Relaxed point defects in Co2Al5 (P63/mmc)

Each is one defect in a periodic cell, named by the atoms that it adds and removes. Nearby atoms may have rearranged, and its site needn't be the most stable one. Unless it was free, the lattice is the bulk crystal's, which may come from another functional.

One Co vacancy (Al60Co23), relaxed in r2SCAN:
83
Lattice="7.6129 0 -7.5185 -3.8065 6.593 -7.5185 3.8065 6.593 7.5185" pbc="T T T"
Al 3.809 6.625 -11.277
Al 6.076 3.511 -9.387
Co 2.36 5.758 -9.398
Co 5.256 5.764 -9.403
Al 0 6.176 -9.398
Co 3.813 8.263 -9.393
Al 5.343 10.104 -9.41
Al 3.824 4.042 -7.984
Al 1.608 7.867 -7.98
Al 6.03 7.861 -7.981
Al 7.61 0.032 -7.519
Al 3.835 6.58 -7.519
Al -1.603 5.325 -7.055
Al 1.607 5.318 -7.055
Al 3.812 9.14 -7.055
Al 5.404 11.918 -7.055
Al 7.611 2.669 -7.048
Al 6.119 5.26 -7.048
Co 6.187 0.89 -5.638
Al 5.245 3.028 -5.639
Al 2.261 3.089 -5.639
Co 0 4.395 -5.642
Co 3.864 4.913 -5.64
Al 0.001 7.006 -5.639
Al 7.613 7.129 -5.639
Co 2.376 7.419 -5.639
Co 5.29 7.383 -5.638
Co -2.38 7.482 -5.64
Al 1.546 9.682 -5.639
Al 6.068 9.684 -5.639
Co 3.806 10.988 -5.636
Co 7.613 11.534 -5.639
Al -0.006 2.547 -4.223
Al 7.615 2.669 -4.23
Al -1.598 5.325 -4.223
Al 1.604 5.314 -4.223
Al 6.117 5.257 -4.23
Al 9.107 5.26 -4.23
Al 3.81 9.135 -4.223
Al 2.2 11.911 -4.223
Al 5.409 11.918 -4.223
Al 3.832 6.575 -3.759
Al 2.198 1.274 -3.298
Al 5.413 1.291 -3.293
Al 3.82 4.034 -3.297
Al -1.597 7.885 -3.297
Al 1.604 7.86 -3.298
Al 6.024 7.853 -3.293
Al 9.196 7.861 -3.297
Al -0.018 10.635 -3.293
Al 7.617 10.645 -3.298
Co -0.007 1.67 -1.885
Co 3.806 2.194 -1.88
Al 1.534 3.507 -1.868
Al 6.079 3.507 -1.891
Co 2.364 5.752 -1.885
Co 5.249 5.752 -1.874
Co 9.969 5.764 -1.874
Al 0.002 6.168 -1.868
Al 7.61 6.168 -1.891
Co 3.806 8.263 -1.88
Co 0.003 8.792 -1.88
Co 7.61 8.792 -1.88
Al 2.265 10.098 -1.88
Al 5.348 10.098 -1.88
Co 1.446 12.351 -1.88
Al 2.2 1.291 -0.466
Al 3.793 4.034 -0.463
Al 1.589 7.853 -0.466
Al 6.009 7.86 -0.461
Al 9.21 7.885 -0.463
Al -0.004 10.645 -0.461
Al 3.78 6.575 0
Al 1.496 5.257 0.471
Al 6.009 5.314 0.463
Al 3.803 9.135 0.464
Al 2.368 3.028 1.88
Co 3.749 4.913 1.881
Al 7.612 7.006 1.879
Co 2.323 7.383 1.879
Co 5.237 7.419 1.88
Al 1.545 9.684 1.88
Al 3.778 6.58 3.76

One Al vacancy (Al59Co24, net moment 1.7 μB), relaxed in r2SCAN:
83
Lattice="7.6129 0 -7.5185 -3.8065 6.593 -7.5185 3.8065 6.593 7.5185" pbc="T T T"
Al 3.808 6.627 -11.26
Co 2.355 5.769 -9.388
Co 5.256 5.772 -9.401
Al -0.017 6.204 -9.377
Co 3.814 8.276 -9.396
Al 5.331 10.125 -9.412
Al 6.157 3.534 -9.278
Al 3.823 4.052 -7.984
Al 1.62 7.877 -7.99
Al 6.035 7.863 -7.989
Al 7.604 0.128 -7.487
Al 3.851 6.58 -7.513
Co 7.607 2.785 -7.051
Al 6.168 5.231 -7.061
Al -1.618 5.361 -7.052
Al 3.812 9.148 -7.056
Al 1.61 5.332 -7.05
Al 5.407 11.953 -7.046
Al 5.34 3.044 -5.726
Co -0.006 4.401 -5.654
Co 6.168 0.855 -5.611
Al 2.276 3.09 -5.647
Co 3.884 4.91 -5.64
Al 0.003 7.032 -5.641
Al 7.607 7.148 -5.626
Co 2.379 7.429 -5.643
Co 5.292 7.388 -5.634
Co -2.372 7.45 -5.619
Al 1.524 9.688 -5.64
Al 6.071 9.697 -5.643
Co 3.804 10.996 -5.637
Co 7.61 11.548 -5.633
Al 7.607 2.664 -4.306
Al -0.009 2.561 -4.232
Al -1.591 5.342 -4.222
Al 1.593 5.315 -4.224
Al 6.107 5.266 -4.224
Al 9.095 5.284 -4.226
Al 3.807 9.141 -4.227
Al 2.198 11.92 -4.218
Al 5.407 11.927 -4.215
Al 3.828 6.574 -3.759
Al 2.174 1.299 -3.282
Al 5.4 1.308 -3.304
Al 3.794 4.02 -3.299
Al -1.599 7.916 -3.314
Al 1.604 7.874 -3.299
Al 6.022 7.862 -3.286
Al 9.211 7.896 -3.277
Al -0.036 10.634 -3.324
Al 7.645 10.648 -3.277
Co -0.013 1.632 -1.969
Co 3.797 2.193 -1.869
Al 6.081 3.522 -1.905
Co 2.358 5.76 -1.894
Co 5.247 5.763 -1.871
Co 9.973 5.783 -1.866
Al -0.004 6.188 -1.9
Al 7.62 6.195 -1.868
Co 3.796 8.27 -1.881
Co -0.001 8.82 -1.883
Co 7.608 8.795 -1.864
Al 2.253 10.115 -1.877
Al 5.346 10.109 -1.878
Co 1.43 12.37 -1.876
Al 1.449 3.53 -1.769
Al 3.79 4.042 -0.474
Al 1.57 7.851 -0.468
Al 5.993 7.865 -0.463
Al -0.013 10.698 -0.476
Al 2.14 1.366 -0.44
Al 9.257 7.958 -0.437
Al 3.757 6.571 0
Al 1.438 5.228 0.452
Al 6.001 5.324 0.468
Al 3.794 9.135 0.464
Al 2.259 3.048 1.789
Co 3.715 4.913 1.871
Al 7.602 7.03 1.889
Co 2.308 7.386 1.869
Co 5.23 7.425 1.87
Al 1.535 9.697 1.867
Al 3.769 6.584 3.735
